Relaxed crystal structures

Co3B (I4/mcm), relaxed in r2SCAN:
{"group": "I4/mcm", "cell": {"a": 4.89, "c": 12.528}, "sites": [["Co", "8h", 0.1681, 0.6681, 0], ["Co", "16l", 0.3322, 0.8322, 0.1702], ["B", "8f", 0, 0, 0.0823]]}

CoB (Cmcm), relaxed in r2SCAN:
{"group": "Cmcm", "cell": {"a": 2.843, "b": 7.128, "c": 3.014}, "sites": [["Co", "4c", 0, 0.1387, 0.25], ["B", "4c", 0, 0.4269, 0.25]]}

Co16B15 (Cm), relaxed in r2SCAN:
{"group": "Cm", "cell": {"a": 7.781, "b": 12.148, "c": 6.395, "beta": 127.36}, "sites": [["Co", "2a", 0.1523, 0, 0.1771], ["Co", "2a", 0.6656, 0, 0.1896], ["Co", "4b", 0.1567, 0.2509, 0.187], ["Co", "2a", 0.5285, 0, 0.6841], ["Co", "2a", 0.034, 0, 0.7014], ["Co", "4b", 0.5299, 0.2511, 0.6892], ["Co", "4b", 0.8517, 0.1256, 0.8308], ["Co", "4b", 0.3511, 0.1212, 0.8319], ["Co", "4b", 0.479, 0.1264, 0.331], ["Co", "4b", 0.9823, 0.1255, 0.3355], ["B", "2a", 0.8352, 0, 0.0424], ["B", "4b", 0.3343, 0.248, 0.0427], ["B", "2a", 0.7023, 0, 0.5337], ["B", "2a", 0.2094, 0, 0.546], ["B", "4b", 0.7082, 0.2507, 0.5436], ["B", "4b", 0.6775, 0.1248, 0.9771], ["B", "4b", 0.1777, 0.124, 0.9801], ["B", "4b", 0.3013, 0.1245, 0.4743], ["B", "4b", 0.7974, 0.1251, 0.4734]]}

Co3B (I4/mcm), relaxed in r2SCAN:
{"group": "I4/mcm", "cell": {"a": 4.874, "c": 24.88}, "sites": [["Co", "8h", 0.1699, 0.6699, 0], ["Co", "16l", 0.3322, 0.8322, 0.086], ["Co", "16l", 0.189, 0.689, 0.1738], ["Co", "4a", 0, 0, 0.25], ["Co", "4b", 0, 0.5, 0.25], ["B", "8f", 0, 0, 0.0436], ["B", "8f", 0, 0, 0.1292]]}

Co20B7 (I4), relaxed in r2SCAN:
{"group": "I4", "cell": {"a": 4.9, "c": 20.9}, "sites": [["Co", "8c", 0.1693, 0.6674, 0.7972], ["Co", "8c", 0.331, 0.8327, 0.8991], ["Co", "8c", 0.1697, 0.6674, 0.0013], ["Co", "8c", 0.3298, 0.8363, 0.1034], ["Co", "8c", 0.1672, 0.6674, 0.2019], ["B", "2a", 0, 0, 0.8484], ["B", "2a", 0, 0, 0.951], ["B", "2a", 0, 0, 0.0509], ["B", "2a", 0, 0, 0.3494], ["B", "2a", 0, 0, 0.4488], ["B", "2a", 0, 0, 0.5542], ["B", "2a", 0, 0, 0.649]]}

Co3Si (Fm-3m), relaxed in revTPSS:
{"group": "Fm-3m", "cell": {"a": 5.504}, "sites": [["Si", "4a", 0, 0, 0], ["Co", "4b", 0.5, 0.5, 0.5], ["Co", "8c", 0.25, 0.25, 0.25]]}

Co3Si (Pmmm), relaxed in r2SCAN:
{"group": "Pmmm", "cell": {"a": 3.899, "b": 5.593, "c": 23.445}, "sites": [["Si", "1e", 0, 0.5, 0], ["Co", "1a", 0, 0, 0], ["Co", "2o", 0.5, 0.2685, 0], ["Si", "2t", 0.5, 0.5, 0.0866], ["Co", "2s", 0.5, 0, 0.0794], ["Co", "4u", 0, 0.2559, 0.0827], ["Si", "2q", 0, 0, 0.167], ["Co", "2r", 0, 0.5, 0.1674], ["Co", "4v", 0.5, 0.2451, 0.166], ["Si", "2t", 0.5, 0.5, 0.2482], ["Co", "2s", 0.5, 0, 0.2506], ["Co", "4u", 0, 0.2501, 0.2504], ["Si", "2q", 0, 0, 0.3333], ["Co", "2r", 0, 0.5, 0.3332], ["Co", "4v", 0.5, 0.2522, 0.3334], ["Si", "2t", 0.5, 0.5, 0.4179], ["Co", "2s", 0.5, 0, 0.4162], ["Co", "4u", 0, 0.2501, 0.4163], ["Si", "1c", 0, 0, 0.5], ["Co", "1g", 0, 0.5, 0.5], ["Co", "2p", 0.5, 0.2484, 0.5]]}

Co3Si (Cmmm), relaxed in r2SCAN:
{"group": "Cmmm", "cell": {"a": 3.879, "b": 35.038, "c": 5.637}, "sites": [["Si", "2a", 0, 0, 0], ["Co", "2d", 0, 0, 0.5], ["Co", "4l", 0, 0.5, 0.2532], ["Si", "4j", 0, 0.443, 0.5], ["Co", "4i", 0, 0.4448, 0], ["Co", "8n", 0, 0.0553, 0.2501], ["Si", "4i", 0, 0.111, 0], ["Co", "4j", 0, 0.1107, 0.5], ["Co", "8n", 0, 0.3883, 0.2446], ["Si", "4j", 0, 0.3355, 0.5], ["Co", "4i", 0, 0.3305, 0], ["Co", "8n", 0, 0.1673, 0.2554], ["Si", "4j", 0, 0.2219, 0.5], ["Co", "4i", 0, 0.2227, 0], ["Co", "8n", 0, 0.2776, 0.2666]]}

Co3Si (Fm-3m), relaxed in r2SCAN:
{"group": "Fm-3m", "cell": {"a": 5.543}, "sites": [["Co", "4a", 0, 0, 0], ["Co", "8c", 0.25, 0.25, 0.25], ["Si", "4b", 0.5, 0.5, 0.5]]}

Co3Si (Cmcm), relaxed in r2SCAN:
{"group": "Cmcm", "cell": {"a": 6.191, "b": 7.36, "c": 3.684}, "sites": [["Si", "4c", 0, 0.3395, 0.25], ["Co", "4c", 0, 0.8986, 0.25], ["Co", "8g", 0.2814, 0.12, 0.25]]}
